Relaxed point defects in TiTa2ON4 (Cmcm)

Each is one defect in a periodic cell, named by the atoms that it adds and removes. Nearby atoms may have rearranged, and its site needn't be the most stable one. Unless it was free, the lattice is the bulk crystal's, which may come from another functional.

Al in place of one Ti atom (AlN40O10Ta20Ti9, charge +1), loosely relaxed in r2SCAN:
80
Lattice="0 0 -10.1881 0 10.2629 0 9.5293 5.1314 0" pbc="T T T"
Ta 0.005 8.738 -9.726
Ta 1.908 3.739 -9.6
Ta 5.72 3.749 -9.611
Ta 3.821 8.88 -9.61
Ta 7.634 8.871 -9.601
N 3.811 3.133 -9.362
N 1.908 8.247 -9.368
N 5.727 8.264 -9.358
N 7.629 13.377 -9.369
N 0.005 3.126 -9.261
N 1.952 5.59 -8.976
N 7.552 10.721 -8.977
N 5.731 5.586 -8.94
N 3.78 10.718 -8.94
N 9.52 5.486 -8.842
O 0.002 7.589 -7.686
Al 0.007 2.168 -7.573
O 1.896 2.602 -7.604
Ti 1.946 7.069 -7.634
Ti 5.768 7.108 -7.619
O 3.836 7.709 -7.633
O 7.643 7.726 -7.601
Ti 3.779 12.24 -7.618
Ti 7.603 12.197 -7.635
O 5.698 12.843 -7.633
N 0.002 0.214 -7.431
N 1.855 5.578 -6.306
N 5.719 5.617 -6.285
N 3.804 10.748 -6.286
N 7.672 10.707 -6.306
N 1.903 8.292 -5.972
Ta 0.004 9.036 -6.004
N 7.635 13.42 -5.971
N 3.818 3.161 -5.884
N 5.721 8.295 -5.888
N 0.006 2.937 -5.821
Ta 1.932 3.749 -5.612
Ta 5.742 3.769 -5.648
Ta 3.798 8.901 -5.648
Ta 7.609 8.878 -5.61
Ta 1.86 6.525 -4.558
Ta 7.663 11.656 -4.559
Ta 5.679 6.506 -4.523
Ta 3.845 11.638 -4.523
N 3.781 7.136 -4.279
N 0.004 9.961 -4.296
N 5.745 12.266 -4.279
N 9.528 12.354 -4.32
N 1.956 2.018 -4.205
Ta 9.527 6.725 -4.229
N 7.568 7.15 -4.206
N 1.887 4.688 -3.86
N 5.719 4.669 -3.864
N 3.82 9.8 -3.863
N 7.651 9.819 -3.858
O 1.885 7.726 -2.555
O 7.641 12.852 -2.555
Ti 9.52 13.459 -2.589
O 3.839 2.587 -2.497
Ti 1.99 3.196 -2.494
Ti 5.737 3.188 -2.542
O 5.687 7.717 -2.493
O 9.528 7.652 -2.476
Ti 3.775 8.321 -2.542
Ti 7.525 8.329 -2.492
N 1.888 4.649 -1.197
N 5.737 4.656 -1.193
N 0.005 9.821 -1.246
N 3.814 9.788 -1.191
N 7.668 9.781 -1.196
N 9.526 12.28 -0.877
N 1.885 1.978 -0.773
N 3.808 7.102 -0.801
N 7.637 7.112 -0.772
N 5.714 12.235 -0.804
Ta 1.941 6.482 -0.543
Ta 5.721 6.487 -0.513
Ta 3.798 11.62 -0.511
Ta 7.58 11.615 -0.545
Ta 9.524 6.469 -0.375

Al in place of one Ti atom (AlN40O10Ta20Ti9, charge +3), loosely relaxed in r2SCAN:
80
Lattice="0 0 -10.1881 0 10.2629 0 9.5293 5.1314 0" pbc="T T T"
Ta 0.003 8.775 -9.802
Ta 1.931 3.713 -9.604
Ta 5.733 3.759 -9.612
Ta 3.807 8.892 -9.611
Ta 7.61 8.85 -9.61
N 0.002 2.905 -9.353
N 3.81 3.143 -9.385
N 1.883 8.277 -9.363
N 5.729 8.276 -9.381
N 7.656 13.415 -9.363
N 1.859 5.571 -8.973
N 5.725 5.602 -8.958
N 3.79 10.734 -8.957
N 7.657 10.705 -8.974
N 0.007 10.188 -8.39
O 3.837 7.711 -7.663
O 5.698 12.844 -7.664
Al 0.004 2.349 -7.552
O 1.883 2.69 -7.601
Ti 1.917 7.064 -7.642
Ti 5.738 7.116 -7.63
O 0.004 7.512 -7.567
O 7.653 7.803 -7.602
Ti 3.811 12.246 -7.63
Ti 7.636 12.192 -7.638
N 0.01 0.419 -7.271
N 1.916 5.578 -6.294
N 5.727 5.621 -6.306
N 7.608 10.71 -6.292
N 3.784 10.751 -6.309
N 1.929 8.282 -5.964
N 7.609 13.421 -5.97
N 3.821 3.145 -5.89
N 5.717 8.281 -5.891
N 0.004 2.979 -5.786
Ta 5.722 3.777 -5.656
Ta 0.003 8.722 -5.691
Ta 3.817 8.91 -5.657
Ta 1.951 3.754 -5.621
Ta 7.59 8.883 -5.617
Ta 1.934 6.499 -4.543
Ta 5.688 6.501 -4.536
Ta 3.835 11.63 -4.538
Ta 7.59 11.632 -4.539
N 9.526 12.353 -4.364
N 3.796 7.129 -4.28
N 5.728 12.263 -4.282
N 1.948 2.012 -4.204
Ta 9.528 6.724 -4.249
N 7.576 7.147 -4.199
N 9.528 15.072 -4.181
N 5.721 4.667 -3.88
N 3.826 9.798 -3.881
N 1.923 4.688 -3.847
N 7.619 9.823 -3.849
O 1.857 7.758 -2.601
O 7.664 12.88 -2.594
Ti 9.517 13.526 -2.611
O 0.003 2.549 -2.486
O 3.875 2.593 -2.517
Ti 2.071 3.226 -2.518
Ti 5.764 3.204 -2.542
O 5.646 7.732 -2.518
Ti 3.741 8.337 -2.54
Ti 7.439 8.351 -2.518
N 0 9.877 -1.254
N 1.916 4.643 -1.192
N 5.727 4.66 -1.201
N 3.812 9.792 -1.2
N 7.639 9.775 -1.198
N 9.527 12.266 -0.893
N 1.926 1.977 -0.837
N 3.774 7.11 -0.805
N 7.597 7.115 -0.844
N 5.751 12.241 -0.803
Ta 9.528 6.629 -0.701
Ta 1.904 6.465 -0.537
Ta 5.676 6.491 -0.539
Ta 3.845 11.624 -0.539
Ta 7.619 11.594 -0.542

Al in place of one Ti atom (AlN40O10Ta20Ti9, charge +2, atomic moments summing to 0.7 μB), loosely relaxed in r2SCAN:
80
Lattice="0 0 -10.1881 0 10.2629 0 9.5293 5.1314 0" pbc="T T T"
Ta 0.005 8.67 -9.71
Ta 1.91 3.728 -9.594
Ta 5.713 3.739 -9.615
Ta 3.828 8.874 -9.612
Ta 7.632 8.862 -9.598
N 3.804 3.121 -9.37
N 1.921 8.223 -9.388
N 5.735 8.254 -9.371
N 7.617 13.352 -9.387
N 0.004 3.069 -9.276
N 1.924 5.58 -8.975
N 7.584 10.712 -8.974
N 5.738 5.578 -8.945
N 3.775 10.711 -8.942
N 9.52 5.405 -8.815
Ti 1.962 7.07 -7.654
O 0.003 7.656 -7.71
Ti 7.588 12.2 -7.652
O 1.901 2.656 -7.588
Ti 5.766 7.108 -7.618
O 3.838 7.703 -7.646
O 7.637 7.776 -7.587
Ti 3.783 12.241 -7.616
O 5.698 12.838 -7.642
N 0.001 0.357 -7.469
Al 0.005 2.269 -7.54
N 1.868 5.59 -6.304
N 5.728 5.624 -6.288
N 7.655 10.721 -6.303
N 3.793 10.755 -6.287
N 1.913 8.292 -5.98
N 7.626 13.424 -5.98
N 3.826 3.164 -5.887
N 5.712 8.297 -5.891
N 0.005 2.989 -5.795
Ta 0.005 8.881 -5.828
Ta 1.946 3.765 -5.614
Ta 5.733 3.778 -5.643
Ta 3.807 8.909 -5.642
Ta 7.595 8.895 -5.61
Ta 1.888 6.521 -4.556
Ta 7.635 11.652 -4.554
Ta 5.685 6.508 -4.522
Ta 3.839 11.642 -4.523
N 9.527 12.406 -4.375
N 3.786 7.138 -4.28
N 0.003 10.005 -4.288
N 5.74 12.27 -4.281
N 1.958 2.033 -4.215
Ta 9.528 6.766 -4.229
N 7.566 7.165 -4.213
N 5.714 4.67 -3.866
N 3.824 9.803 -3.866
N 1.903 4.705 -3.849
N 7.638 9.836 -3.848
O 1.88 7.721 -2.56
O 7.645 12.846 -2.559
O 0.002 2.549 -2.482
O 3.838 2.583 -2.498
Ti 2.004 3.202 -2.499
Ti 5.736 3.186 -2.54
O 5.687 7.716 -2.498
Ti 3.776 8.317 -2.54
Ti 7.511 8.329 -2.497
Ti 9.52 13.45 -2.54
N 1.909 4.631 -1.191
N 5.737 4.645 -1.197
N 0.004 9.793 -1.212
N 3.814 9.775 -1.194
N 7.648 9.763 -1.192
N 9.526 12.24 -0.898
N 1.873 1.954 -0.782
N 3.816 7.089 -0.811
N 7.65 7.089 -0.786
N 5.706 12.222 -0.811
Ta 1.953 6.461 -0.555
Ta 7.568 11.593 -0.556
Ta 5.726 6.474 -0.518
Ta 3.793 11.604 -0.517
Ta 9.525 6.471 -0.396

Al in place of one Ti atom (AlN80O20Ta40Ti19, charge -1), relaxed in r2SCAN:
160
Lattice="5.7176 -5.1314 10.1881 5.7176 -5.1314 -10.1881 13.341 5.1314 0" pbc="T T T"
Ta 15.245 -1.37 -9.64
N 13.338 -1.991 -9.371
N 5.717 -4.655 -8.971
Ti 9.487 -3.159 -7.641
Ti 13.329 -3.154 -7.641
O 7.615 -2.609 -7.644
O 15.241 -2.55 -7.641
O 11.432 -2.538 -7.641
N 5.717 -4.655 -6.31
N 9.532 -4.67 -6.309
N 13.338 -4.663 -6.313
N 15.24 0.462 -6.309
N 9.524 -1.992 -5.915
N 13.338 -1.991 -5.91
N 17.15 -1.991 -5.912
N 20.968 -1.992 -5.911
Ta 7.597 -1.382 -5.66
Ta 19.059 -1.343 -5.663
Ta 9.531 -6.501 -5.637
Ta 11.427 -1.371 -5.649
Ta 15.245 -1.37 -5.64
Ta 5.717 -3.773 -4.556
Ta 9.527 -3.763 -4.55
Ta 13.341 -3.765 -4.546
Ta 17.157 -3.763 -4.548
Ta 15.249 1.367 -4.549
N 3.814 -3.14 -4.28
N 7.621 -3.14 -4.279
N 11.434 -3.144 -4.278
N 15.248 -3.148 -4.274
N 19.06 -3.147 -4.273
N 13.342 1.986 -4.277
N 9.525 -5.6 -3.871
N 13.344 -5.6 -3.872
N 7.601 -0.476 -3.881
N 11.431 -0.473 -3.876
N 15.252 -0.471 -3.872
N 19.06 -0.468 -3.874
O 11.438 -7.715 -2.553
Ti 3.816 -1.974 -2.552
Ti 7.62 -1.975 -2.553
Ti 19.06 -1.976 -2.551
Ti 9.533 -7.105 -2.541
Ti 13.338 -7.107 -2.539
O 5.72 -2.584 -2.538
O 9.53 -2.583 -2.547
O 13.342 -2.584 -2.549
O 17.155 -2.586 -2.545
O 20.969 -2.585 -2.546
Ti 11.433 -1.977 -2.546
Ti 15.246 -1.977 -2.546
O 11.438 2.546 -2.547
O 15.251 2.547 -2.546
Ti 13.343 3.156 -2.541
N 9.555 -5.608 -1.212
N 13.319 -5.608 -1.211
N 17.149 -5.604 -1.217
N 20.969 -5.603 -1.221
N 3.807 -0.468 -1.222
N 7.626 -0.469 -1.221
N 11.438 -0.47 -1.22
N 15.248 -0.471 -1.218
N 19.067 -0.473 -1.218
N 9.531 -8.271 -0.813
N 13.339 -8.271 -0.813
N 3.812 -3.148 -0.819
N 7.625 -3.146 -0.818
N 11.435 -3.144 -0.816
N 15.247 -3.147 -0.817
N 19.06 -3.145 -0.815
N 9.53 1.984 -0.819
N 13.342 1.984 -0.82
Ta 11.435 -8.903 -0.537
Ta 5.718 -3.768 -0.549
Ta 9.529 -3.774 -0.545
Ta 13.341 -3.774 -0.545
Ta 17.153 -3.768 -0.546
Ta 20.966 -3.764 -0.544
Ta 7.623 1.367 -0.547
Ta 11.439 1.368 -0.545
Ta 15.246 1.368 -0.546
Ta 3.813 -1.37 0.544
Ta 7.626 -1.369 0.545
Ta 11.437 -1.368 0.548
Ta 15.248 -1.369 0.548
Ta 9.557 -6.513 0.567
Ta 13.315 -6.515 0.57
Ta 17.145 -6.502 0.555
Ta 19.067 -1.372 0.553
Ta 13.342 3.788 0.571
N 15.242 -7.123 0.821
N 5.721 -1.991 0.816
N 9.531 -1.987 0.817
N 13.342 -1.987 0.818
N 17.154 -1.989 0.816
N 20.97 -1.993 0.822
N 11.432 3.14 0.819
N 15.25 3.14 0.818
N 11.435 -7.121 0.876
N 5.721 -4.663 1.22
N 9.521 -4.66 1.221
N 13.348 -4.661 1.221
N 17.151 -4.662 1.222
N 20.959 -4.669 1.216
N 3.816 0.462 1.215
N 7.621 0.468 1.22
N 11.437 0.469 1.221
N 15.245 0.468 1.221
Al 11.436 -8.34 2.547
O 9.537 -7.744 2.548
Ti 5.721 -3.158 2.547
Ti 9.531 -3.163 2.547
Ti 13.345 -3.162 2.547
Ti 17.164 -3.152 2.547
Ti 21.008 -3.159 2.548
O 3.813 -2.551 2.547
O 7.622 -2.544 2.547
O 11.435 -2.545 2.547
O 15.249 -2.544 2.547
O 19.058 -2.539 2.547
Ti 11.433 1.978 2.547
Ti 15.249 1.978 2.547
O 13.339 2.591 2.547
N 5.72 -4.663 3.875
N 9.52 -4.661 3.874
N 13.347 -4.66 3.874
N 17.15 -4.662 3.874
N 11.436 0.469 3.874
N 15.245 0.468 3.874
N 11.436 -7.121 4.217
N 5.721 -1.991 4.279
N 9.531 -1.987 4.278
N 13.342 -1.987 4.277
N 17.154 -1.989 4.279
N 20.97 -1.992 4.274
Ta 9.557 -6.514 4.527
Ta 11.436 -1.368 4.548
Ta 15.248 -1.369 4.547
Ta 19.067 -1.372 4.542
Ta 7.626 -1.369 4.55
Ta 5.719 -3.769 5.644
Ta 9.529 -3.774 5.64
Ta 13.341 -3.774 5.64
Ta 17.154 -3.768 5.641
Ta 15.246 1.368 5.641
N 3.813 -3.148 5.915
N 7.625 -3.147 5.913
N 11.436 -3.144 5.911
N 15.247 -3.147 5.912
N 9.556 -5.608 6.306
N 11.439 -0.47 6.315
N 15.249 -0.471 6.314
N 19.067 -0.473 6.314
O 9.53 -2.583 7.644
O 13.342 -2.584 7.644
Ti 11.433 -1.977 7.641
Ti 15.246 -1.977 7.642
N 19.059 -0.468 8.971
N 11.434 -3.143 9.373
Ta 9.527 -3.763 9.644
